Relaxed structures: Pt(001) on Nb2O5(110) (B-type pentoxide structure)

The metal film is strained to fit the substrate, and the learned potential PET-MAD placed it. DFT then relaxed the substrate's upper half and the film's two nearest planes, with the rest of the film rigid.

The substrate's slab alone (16 Nb and 40 O atoms), relaxed in r2SCAN+rVV10:
56
Lattice="3.8886 6.6307 0 -7.2087 6.6307 0 0 0 27.5953" pbc="T T F"
O -0.349 4.59 5.5
O -2.009 11.22 5.5
O 0.238 0.98 5.635
O -1.422 7.611 5.635
Nb 0.198 2.82 6.123
Nb -1.462 9.451 6.123
O -4.508 7.196 6.574
O 1.041 7.196 6.574
Nb -6.205 6.073 6.728
Nb -0.657 6.073 6.728
O -5.332 9.686 6.653
O 0.217 9.686 6.653
O -0.984 2.692 7.504
O -2.645 9.323 7.504
O -2.113 5.454 7.614
O -3.773 12.084 7.614
Nb -4.281 8.409 7.975
Nb 1.267 8.409 7.975
O -4.952 5.135 8.111
O 0.596 5.135 8.111
O -6.147 7.551 8.455
O -0.598 7.551 8.455
O -3.348 7.197 9.093
O 2.2 7.197 9.093
O -3.047 3.235 9.247
Nb -3.516 5.09 9.238
Nb 2.033 5.09 9.238
O -4.707 9.866 9.247
Nb 0.161 1.072 10.203
O -0.207 2.877 10.216
O -1.647 5.551 10.235
Nb -1.499 7.702 10.203
O -1.867 9.507 10.216
O -3.307 12.181 10.235
O -4.397 5.213 10.954
O 1.152 5.213 10.954
O -5.581 7.627 11.316
O -0.032 7.627 11.316
Nb -0.716 4.404 11.419
Nb -2.376 11.034 11.419
O -2.862 7.303 11.787
O 2.686 7.303 11.787
O -2.336 3.457 11.886
O -3.996 10.088 11.886
Nb -4.339 6.704 12.669
Nb 1.21 6.704 12.669
O 0.334 3.102 12.764
O -6.059 5.585 12.83
O -0.51 5.585 12.83
O -1.326 9.732 12.764
Nb -3.53 3.325 13.265
Nb -5.19 9.955 13.265
O -3.581 5.168 13.756
O 1.967 5.168 13.756
O -4.637 8.185 13.894
O 0.912 8.185 13.894

The strained film alone (40 Pt atoms), relaxed in r2SCAN+rVV10:
40
Lattice="3.8886 6.6307 0 -7.2087 6.6307 0 0 0 27.5953" pbc="T T F"
Pt 0.236 0.449 16.079
Pt -0.428 3.102 16.079
Pt 2.181 3.765 16.079
Pt -3.7 5.091 16.079
Pt -1.092 5.754 16.079
Pt 1.517 6.417 16.079
Pt -4.364 7.743 16.079
Pt -1.756 8.406 16.079
Pt 0.852 9.069 16.079
Pt -2.42 11.058 16.079
Pt -1.4 1.446 18.062
Pt 1.208 2.109 18.062
Pt -2.064 4.099 18.062
Pt 0.544 4.762 18.062
Pt 3.152 5.425 18.062
Pt -5.336 6.088 18.062
Pt -2.728 6.751 18.062
Pt -0.12 7.414 18.062
Pt -3.392 9.403 18.062
Pt -0.784 10.066 18.062
Pt 0.236 0.455 20.073
Pt -0.428 3.107 20.073
Pt 2.181 3.77 20.073
Pt -3.7 5.096 20.073
Pt -1.092 5.759 20.073
Pt 1.517 6.422 20.073
Pt -4.364 7.749 20.073
Pt -1.756 8.412 20.073
Pt 0.852 9.075 20.073
Pt -2.42 11.064 20.073
Pt -1.4 1.449 22.036
Pt 1.208 2.112 22.036
Pt -2.064 4.102 22.036
Pt 0.544 4.765 22.036
Pt 3.153 5.428 22.036
Pt -5.336 6.091 22.036
Pt -2.728 6.754 22.036
Pt -0.12 7.417 22.036
Pt -3.392 9.406 22.036
Pt -0.784 10.069 22.036
